Relaxed point defects in In7AlAs8 (F-43m)

Each is one defect in a periodic cell, named by the atoms that it adds and removes. Nearby atoms may have rearranged, and its site needn't be the most stable one. Unless it was free, the lattice is the bulk crystal's, which may come from another functional.

Ti in place of one Al atom (Al3As32In28Ti, charge -1, atomic moments summing to 1.6 μB), loosely relaxed in r2SCAN+rVV10:
64
Lattice="0 12.0546 0 -12.0546 0 0 0 0 12.0546" pbc="T T T"
In -6.028 6.023 0.006
Al -0.006 6.025 -0.001
In -3.014 9.035 0
In -0.002 12.051 0
As -7.472 1.422 1.418
As -10.621 4.579 1.422
As -1.428 7.476 1.429
As -4.571 10.624 1.428
As -1.501 1.515 1.504
As -4.515 4.513 1.511
As -7.534 7.543 1.509
As -10.542 10.551 1.506
In -9.031 0.009 3.017
In -3.01 0.003 3.009
In -12.041 3.021 3.017
In -6.057 2.993 2.997
In -9.053 6.001 2.993
In -2.996 6.053 2.998
In -12.051 9.038 3.01
In -5.987 9.054 3
As -4.523 1.504 4.521
As -7.514 4.537 4.529
As -1.515 4.512 4.52
As -10.547 7.528 4.519
As -4.545 7.5 4.541
As -7.535 10.536 4.515
As -10.625 1.427 4.582
As -1.427 10.625 4.568
In -9.056 3.006 5.997
Ti -6.034 6.006 6.022
In -0.007 6.024 6.026
In -3.002 9.053 5.978
Al -12.052 12.045 6.021
In -6.028 12.046 6.026
In -3.006 2.995 6.062
In -9.048 9.041 6.056
As -1.419 1.425 7.471
As -7.522 1.526 7.53
As -10.536 4.53 7.537
As -4.538 4.549 7.507
As -7.495 7.5 7.496
As -1.51 7.546 7.53
As -4.51 10.54 7.53
As -10.614 10.626 7.472
In -9.028 0.009 9.026
In -3.013 0.009 9.034
In -12.047 3.016 9.03
In -2.997 6.008 9.048
In -12.043 9.044 9.036
In -6.05 9.045 9.042
In -5.985 3.011 9.06
In -9.047 6.078 9.056
As -10.549 1.498 10.546
As -7.538 4.522 10.542
As -4.522 7.529 10.548
As -1.508 10.547 10.545
As -4.58 1.425 10.628
As -1.425 4.579 10.612
As -10.63 7.475 10.631
As -7.472 10.624 10.609
In -3.012 3.019 12.04
In -9.035 9.045 12.041
Al -6.023 12.042 12.05
In -9.037 3.011 12.051

Ti in place of one Al atom (Al3As32In28Ti, atomic moments summing to 0.9 μB), loosely relaxed in r2SCAN+rVV10:
64
Lattice="0 12.0546 0 -12.0546 0 0 0 0 12.0546" pbc="T T T"
In -6.029 6.023 0.003
Al -0.007 6.027 0.005
Al -6.024 12.043 0.005
In -0.001 12.05 0
As -7.472 1.438 1.426
As -10.611 4.578 1.425
As -1.438 7.479 1.437
As -4.571 10.614 1.436
As -1.503 1.511 1.503
As -4.512 4.521 1.504
As -7.531 7.541 1.505
As -10.541 10.548 1.504
In -9.035 0.013 3.008
In -12.038 3.016 3.007
In -6.029 2.996 2.991
In -9.051 6.019 2.991
In -3.002 6.047 3.003
In -12.05 9.039 3.008
In -6.004 9.05 3.003
In -3.007 12.053 3.008
As -4.521 1.501 4.522
As -1.503 4.519 4.511
As -7.493 4.554 4.543
As -10.547 7.526 4.521
As -7.531 10.548 4.513
As -10.627 1.425 4.58
As -4.583 7.469 4.582
As -1.437 10.612 4.57
In -9.055 2.997 5.998
In -2.993 2.998 6.029
Ti -6.048 6.002 6.045
In -0.002 6.023 6.027
In -3.003 9.05 6.003
In -9.051 9.057 6.03
Al -0.006 12.043 6.022
In -6.027 12.051 6.029
As -1.428 1.438 7.47
As -7.529 1.518 7.528
As -10.536 4.523 7.528
As -4.546 4.557 7.493
As -7.494 7.503 7.494
As -1.505 7.539 7.53
As -4.512 10.548 7.532
As -10.611 10.622 7.471
In -9.034 0.007 9.032
In -3.008 0.014 9.036
In -12.045 3.016 9.031
In -12.04 9.043 9.035
In -5.999 2.997 9.056
In -2.993 6.02 9.051
In -9.056 6.052 9.056
In -6.03 9.056 9.051
As -10.551 1.5 10.547
As -7.529 4.523 10.536
As -4.523 7.527 10.548
As -1.504 10.548 10.541
As -4.58 1.426 10.627
As -1.428 4.578 10.61
As -10.628 7.472 10.626
As -7.472 10.622 10.609
In -9.034 3.015 12.042
In -3.008 3.017 12.038
In -9.036 9.044 12.038
In -3.01 9.041 12.051

Ti in place of one Al atom (Al7As64In56Ti, charge +1), relaxed in r2SCAN+rVV10:
128
Lattice="-12.0546 0 12.0546 0 12.0546 12.0546 -12.0546 12.0546 0" pbc="T T T"
In -0.002 -0.001 0.002
In -3.014 3.012 0.001
In -6.027 6.031 0.014
In -9.039 9.037 0.002
As -1.51 1.499 1.512
As -4.523 4.517 1.509
As -7.538 7.531 1.515
As -10.554 10.543 1.507
In -3.016 6.03 3.017
In -9.042 12.047 3.016
In -12.051 15.067 3.014
As -4.519 1.506 4.519
As -1.508 4.516 4.522
As -10.544 7.531 4.52
As -7.533 10.542 4.523
As -7.466 4.586 4.592
As -4.581 7.47 4.583
As -13.489 10.616 4.587
As -10.612 13.493 4.576
In -6.029 0.011 6.028
In -12.045 6.03 6.03
Al -6.03 6.038 6.028
In -0.012 6.03 6.025
In -9.042 9.038 6.039
In -15.045 9.06 6.041
In -6.028 12.044 6.029
Al -12.057 12.065 6.038
In -9.06 15.045 6.038
In -15.074 15.07 6.038
As -7.537 1.505 7.538
As -10.549 4.517 7.534
As -4.593 4.587 7.463
As -13.558 7.528 7.538
As -7.476 7.47 7.475
As -1.512 7.531 7.538
As -4.523 10.542 7.534
As -16.582 10.551 7.531
As -10.617 10.613 7.465
As -13.505 13.5 7.475
As -7.533 13.554 7.535
As -10.557 16.577 7.528
In -12.058 3.012 9.043
In -9.041 6.03 9.042
In -12.041 9.044 9.045
In -6.038 9.038 9.042
In -9.045 12.035 9.045
In -3.016 12.047 9.043
In -15.065 12.059 9.046
In -18.071 15.069 9.038
In -12.065 15.063 9.046
In -15.072 18.063 9.039
In -12.052 21.092 9.039
In -15.05 6.022 9.061
In -18.075 9.061 9.067
In -6.034 15.048 9.06
In -9.064 18.064 9.066
As -10.547 1.499 10.547
As -7.533 4.516 10.548
As -4.518 7.531 10.543
As -10.545 13.561 10.545
As -13.491 4.576 10.621
As -16.574 7.529 10.552
As -10.607 7.469 10.609
As -13.559 10.546 10.55
As -1.506 10.542 10.553
As -19.528 10.616 10.625
As -7.467 10.61 10.616
As -16.636 13.499 10.607
As -4.575 13.494 10.613
As -13.497 16.638 10.615
As -7.528 16.577 10.557
As -10.615 19.53 10.617
In -6.029 6.029 12.044
In -9.044 9.043 12.044
In -15.063 15.061 12.044
Al -12.057 6.039 12.055
In -15.065 9.044 12.067
Al -18.076 12.064 12.055
In -12.054 12.058 12.054
Al -6.038 12.065 12.055
In -21.097 15.067 12.058
In -9.046 15.063 12.067
Al -12.058 18.077 12.056
In -15.074 21.091 12.06
As -10.622 4.578 13.488
As -13.503 7.469 13.503
As -16.645 10.611 13.493
As -4.588 10.618 13.487
As -19.537 13.491 13.498
As -7.475 13.5 13.505
As -10.616 16.641 13.495
As -13.498 19.528 13.498
As -7.535 7.528 13.559
As -10.551 10.547 13.559
As -13.563 13.559 13.565
As -16.582 16.576 13.554
In -9.061 6.021 15.047
In -6.036 9.059 15.046
In -18.074 15.043 15.05
In -15.047 18.06 15.049
In -18.071 9.038 15.07
In -12.065 9.043 15.065
In -15.064 12.033 15.064
In -9.045 12.058 15.065
In -12.041 15.061 15.064
In -6.038 15.069 15.074
In -9.04 18.063 15.073
In -12.06 21.09 15.075
In -15.073 24.095 15.073
As -10.55 7.528 16.573
As -7.53 10.549 16.58
As -13.495 10.609 16.644
As -10.606 13.498 16.638
As -16.576 13.552 16.576
As -19.517 16.637 16.649
As -13.553 16.574 16.582
As -16.624 19.531 16.629
In -15.068 9.038 18.074
In -9.066 9.06 18.074
Al -12.058 12.064 18.074
In -15.05 15.044 18.074
In -9.038 15.068 18.074
Ti -18.086 18.107 18.079
As -10.625 10.618 19.525
As -13.499 13.492 19.537
As -16.652 16.644 19.51
As -19.541 19.533 19.541
In -21.094 24.095 21.094
